Relaxed surfaces of KCuZnTe2 (I-4m2)

Miller indices refer to the conventional cell with roughly a = 4.3 Å, c = 13.9 Å. A slab's termination, or an adsorbate's site, needn't be the most stable one. Unless it was free, the lattice is the bulk crystal's, which may come from another functional.

A (001) slab (4 Cu, 4 K, 8 Te and 4 Zn atoms), relaxed in r2SCAN with the first 6 atoms held:
20
Lattice="6.02 0 0 0 6.02 0 0 0 30.6227" pbc="T T F"
Te 0 0 13.18
Te 3.01 3.01 13.18
K 3.01 0 15.311
K 0 3.01 15.311
Te 0 0 17.442
Te 3.01 3.01 17.442
K 0 0 8.435
Te 3.01 0 9.918
Te 0 3.01 9.918
Cu 1.522 1.522 11.541
Zn 4.492 1.528 11.544
Zn 1.528 4.492 11.544
Cu 4.498 4.498 11.541
Zn 1.482 1.482 19.079
Cu 4.532 1.488 19.082
Cu 1.488 4.532 19.082
Zn 4.538 4.538 19.079
Te 3.01 0 20.705
Te 0 3.01 20.705
K 3.01 3.01 22.188

A (105) slab (12 Cu, 12 K, 24 Te and 12 Zn atoms), relaxed in r2SCAN with the first 30 atoms held:
60
Lattice="8.5135 0 0 -2.1284 13.0373 0 0 0 30.3142" pbc="T T F"
Zn 0 0.438 12.083
Zn 4.257 0.438 12.083
Te 0 3.12 12.188
Te 4.257 3.12 12.188
K 2.128 6.088 12.698
K 6.385 6.088 12.698
Te 0 9.056 13.208
Te 4.257 9.056 13.208
Cu 0 11.738 13.313
Cu 4.257 11.738 13.313
Zn 2.128 10.001 14.542
Zn 6.385 10.001 14.542
Te 2.128 12.682 14.647
Te 6.385 12.682 14.647
K 2.128 2.613 15.157
K 6.385 2.613 15.157
Te 0 5.582 15.667
Te 4.257 5.582 15.667
Cu 0 8.263 15.772
Cu 4.257 8.263 15.772
Zn 2.128 6.526 17.001
Zn 6.385 6.526 17.001
Te 2.128 9.208 17.106
Te 6.385 9.208 17.106
K 0 12.176 17.616
K 4.257 12.176 17.616
Te 0 2.107 18.126
Te 4.257 2.107 18.126
Cu 0 4.789 18.231
Cu 4.257 4.789 18.231
Te 2.171 3.31 8.074
Te 6.348 3.311 8.073
K 0.002 0.719 8.378
Cu 2.126 5.628 9.217
Cu 6.389 5.63 9.216
Zn 0.001 4.232 9.399
Zn 4.258 4.18 9.535
Te 0.001 6.927 9.78
Te 4.257 6.903 9.777
K 2.132 9.695 10.353
K 6.382 9.654 10.458
Cu 2.108 3.186 10.653
Cu 6.405 3.186 10.653
Te 0.008 12.537 10.773
Te 4.249 12.538 10.772
Zn 6.392 3.05 19.53
Zn 2.117 3.05 19.528
Te 2.136 5.716 19.621
Te 6.377 5.716 19.621
K 0.002 8.593 19.745
K 4.251 8.551 19.835
Cu -0.007 1.814 20.675
Cu 4.251 2.081 20.682
Te 6.379 11.352 20.808
Te 2.119 11.273 21.008
Zn -0.005 12.643 21.442
Zn 4.246 12.64 21.44
Te 2.139 2.089 22.154
Te 6.363 2.086 22.155
K -0.003 4.804 22.215
